Relaxed point defects in Na2CdGe2Se6 (Cc)

Each is one defect in a periodic cell, named by the atoms that it adds and removes. Nearby atoms may have rearranged, and its site needn't be the most stable one. Unless it was free, the lattice is the bulk crystal's, which may come from another functional.

One interstitial Mn atom (Cd6Ge12MnNa12Se36, net moment 5 μB), relaxed in r2SCAN+rVV10 with the lattice free:
67
Lattice="11.1751 -6.6561 -0.0512 22.3788 0.0564 0.0276 5.6493 0.1318 12.0843" pbc="T T T"
Na 25.812 -6.522 0.039
Na 18.926 -6.42 0.034
Ge 4.079 -1.822 0.088
Ge 11.02 -1.718 0.145
Ge 18.881 -1.855 0.212
Se 13.915 -6.569 0.857
Se 21.704 -5.921 0.881
Se 17.522 0.023 0.857
Na 8.086 -4.143 1.219
Se 13.293 -2.366 1.278
Se 5.896 -2.05 1.509
Se 20.629 -1.892 1.748
Na 15.708 -3.778 2
Na 23.009 -3.661 1.956
Ge 9.755 0.02 3.034
Ge 17.108 -0.158 3.217
Se 18.798 -5.756 3.336
Se 26.214 -5.751 3.254
Ge 2.174 -0.173 3.277
Se 33.677 -5.759 3.418
Cd 11.913 -3.238 3.376
Se 9.469 -2.265 3.372
Cd 26.899 -3.212 3.452
Cd 19.356 -3.233 3.64
Se 24.452 -2.306 4
Se 30.147 -5.555 4.077
Se 16.933 -2.273 4.116
Se 15.243 -5.671 4.169
Se 22.776 -5.626 4.255
Se 13.033 -2.755 5.754
Se 28.051 -2.674 5.77
Se 20.636 -2.753 5.913
Na 6.555 0.028 6.043
Na 13.977 -0.006 6.025
Ge 14.338 -4.645 6.146
Ge 29.261 -4.627 6.111
Ge 21.857 -4.706 6.242
Na 21.477 0.058 6.165
Se 27.909 -6.487 6.833
Se 9.384 0 6.844
Se 35.472 -6.51 6.938
Se 16.221 -4.411 7.475
Na 25.713 -2.577 7.473
Na 18.244 -2.308 7.533
Se 31.073 -4.427 7.566
Se 23.589 -4.548 7.791
Na 10.964 -2.576 7.771
Ge 19.917 -6.356 9.058
Ge 27.45 -6.266 9.197
Ge 34.848 -6.226 9.243
Se 6.704 -0.773 9.181
Se 21.589 -0.606 9.396
Cd 29.639 -3.301 9.485
Se 14.324 -0.875 9.524
Se 19.689 -4.079 9.6
Cd 14.995 -3.475 9.644
Cd 22.265 -3.134 9.622
Se 27.116 -4.042 9.756
Se 12.379 -4.095 9.928
Se 25.406 -0.989 10.193
Se 10.636 -0.697 10.209
Se 18.085 -0.743 10.257
Se 16.097 -4.537 11.748
Mn 18.518 -4.227 11.859
Se 30.701 -3.471 11.936
Na 28.01 -0.533 11.872
Se 23.283 -3.684 11.997
